Relaxed surfaces of TaPd2 (Immm)

Miller indices refer to the conventional cell with roughly a = 2.9 Å, b = 8.4 Å, c = 3.8 Å. A slab's termination, or an adsorbate's site, needn't be the most stable one. Unless it was free, the lattice is the bulk crystal's, which may come from another functional.

A (010) slab (4 Pd and 2 Ta atoms), relaxed in RPBE:
6
Lattice="2.9254 0 0 0 3.8811 0 0 0 22.0021" pbc="T T F"
Pd 0 0 7.48
Ta 1.463 1.941 8.897
Pd 0 0 10.299
Pd 1.463 1.941 11.703
Ta 0 0 13.105
Pd 1.463 1.941 14.522

A (010) slab with H added as an adsorbate (1 H, 16 Pd and 8 Ta atoms), relaxed in RPBE with the first 12 atoms held:
25
Lattice="5.8508 3.8811 0 -5.8508 3.8811 0 0 0 22.0021" pbc="T T F"
Pd 0 0 6.23
Pd -2.925 3.881 6.23
Pd 0 3.881 6.23
Pd 2.925 3.881 6.23
Ta -1.463 1.941 7.647
Ta 1.463 1.941 7.647
Ta -1.463 5.822 7.647
Ta 1.463 5.822 7.647
Pd 0 0 9.049
Pd -2.925 3.881 9.049
Pd 0 3.881 9.049
Pd 2.925 3.881 9.049
Pd -1.463 1.941 10.45
Pd -1.463 5.822 10.45
Pd 1.463 1.948 10.457
Pd 1.463 5.814 10.457
Ta -0.036 3.881 11.842
Ta 2.961 3.881 11.842
Ta -5.803 3.881 11.879
Ta -2.973 3.881 11.879
Pd -1.463 1.941 13.269
Pd 1.463 2.08 13.269
Pd 1.463 5.682 13.269
Pd -1.463 5.822 13.269
H -4.388 3.881 13.409

A (010) slab with H added as an adsorbate (1 H, 16 Pd and 8 Ta atoms), relaxed in RPBE with the first 12 atoms held:
25
Lattice="5.8508 3.8811 0 -5.8508 3.8811 0 0 0 22.0021" pbc="T T F"
Pd 0 0 6.23
Pd -2.925 3.881 6.23
Pd 0 3.881 6.23
Pd 2.925 3.881 6.23
Ta -1.463 1.941 7.647
Ta 1.463 1.941 7.647
Ta -1.463 5.822 7.647
Ta 1.463 5.822 7.647
Pd 0 0 9.049
Pd -2.925 3.881 9.049
Pd 0 3.881 9.049
Pd 2.925 3.881 9.049
Pd -1.46 1.928 10.461
Pd 1.46 1.928 10.461
Pd -1.465 5.835 10.453
Pd 1.465 5.835 10.453
Ta 0 3.896 11.824
Ta -2.893 3.88 11.865
Ta 2.893 3.88 11.865
Ta 0 7.752 11.909
Pd -1.474 1.952 13.269
Pd 1.474 1.952 13.269
Pd -1.473 5.77 13.279
Pd 1.473 5.77 13.279
H 0 0.673 13.769

A (010) slab with H added as an adsorbate (1 H, 16 Pd and 8 Ta atoms), relaxed in RPBE with the first 12 atoms held:
25
Lattice="5.8508 3.8811 0 -5.8508 3.8811 0 0 0 22.0021" pbc="T T F"
Pd 0 0 6.23
Pd -2.925 3.881 6.23
Pd 0 3.881 6.23
Pd 2.925 3.881 6.23
Ta -1.463 1.941 7.647
Ta 1.463 1.941 7.647
Ta -1.463 5.822 7.647
Ta 1.463 5.822 7.647
Pd 0 0 9.049
Pd -2.925 3.881 9.049
Pd 0 3.881 9.049
Pd 2.925 3.881 9.049
Pd -1.464 1.922 10.458
Pd 1.464 1.922 10.458
Pd -1.464 5.841 10.458
Pd 1.464 5.841 10.458
Ta 0 3.881 11.826
Ta 0 0 11.903
Ta -2.857 3.881 11.874
Ta 2.857 3.881 11.874
Pd -1.474 1.949 13.275
Pd 1.474 1.949 13.275
Pd -1.474 5.813 13.275
Pd 1.474 5.813 13.275
H 0 0 13.803

A (010) slab with CO added as an adsorbate (1 C, 1 O, 16 Pd and 8 Ta atoms), relaxed in RPBE with the first 12 atoms held:
26
Lattice="5.8508 3.8811 0 -5.8508 3.8811 0 0 0 22.0021" pbc="T T F"
Pd 0 0 6.23
Pd -2.925 3.881 6.23
Pd 0 3.881 6.23
Pd 2.925 3.881 6.23
Ta -1.463 1.941 7.647
Ta 1.463 1.941 7.647
Ta -1.463 5.822 7.647
Ta 1.463 5.822 7.647
Pd 0 0 9.049
Pd -2.925 3.881 9.049
Pd 0 3.881 9.049
Pd 2.925 3.881 9.049
Pd -1.464 1.927 10.461
Pd 1.463 1.927 10.46
Pd -1.464 5.836 10.461
Pd 1.463 5.835 10.46
Ta -2.933 3.881 11.825
Ta -0.001 3.881 11.836
Ta 2.93 3.881 11.824
Ta -5.849 3.881 12.076
Pd -1.499 2.05 13.273
Pd 1.495 2.053 13.273
Pd -1.498 5.713 13.273
Pd 1.495 5.709 13.274
C 0.002 0.001 14.226
O -5.847 3.882 15.409

A (010) slab with CO added as an adsorbate (1 C, 1 O, 16 Pd and 8 Ta atoms), relaxed in RPBE with the first 12 atoms held:
26
Lattice="5.8508 3.8811 0 -5.8508 3.8811 0 0 0 22.0021" pbc="T T F"
Pd 0 0 6.23
Pd -2.925 3.881 6.23
Pd 0 3.881 6.23
Pd 2.925 3.881 6.23
Ta -1.463 1.941 7.647
Ta 1.463 1.941 7.647
Ta -1.463 5.822 7.647
Ta 1.463 5.822 7.647
Pd 0 0 9.049
Pd -2.925 3.881 9.049
Pd 0 3.881 9.049
Pd 2.925 3.881 9.049
Pd -1.458 1.94 10.441
Pd 1.457 1.941 10.441
Pd -1.464 5.822 10.482
Pd 1.464 5.822 10.482
Ta 0 0.022 11.856
Ta -2.925 3.882 11.852
Ta -0.001 3.859 11.856
Ta 2.924 3.881 11.851
Pd -1.492 1.94 13.268
Pd 1.491 1.939 13.269
Pd -1.38 5.822 13.323
Pd 1.379 5.821 13.324
C -0.001 5.81 14.917
O -0.002 5.801 16.085
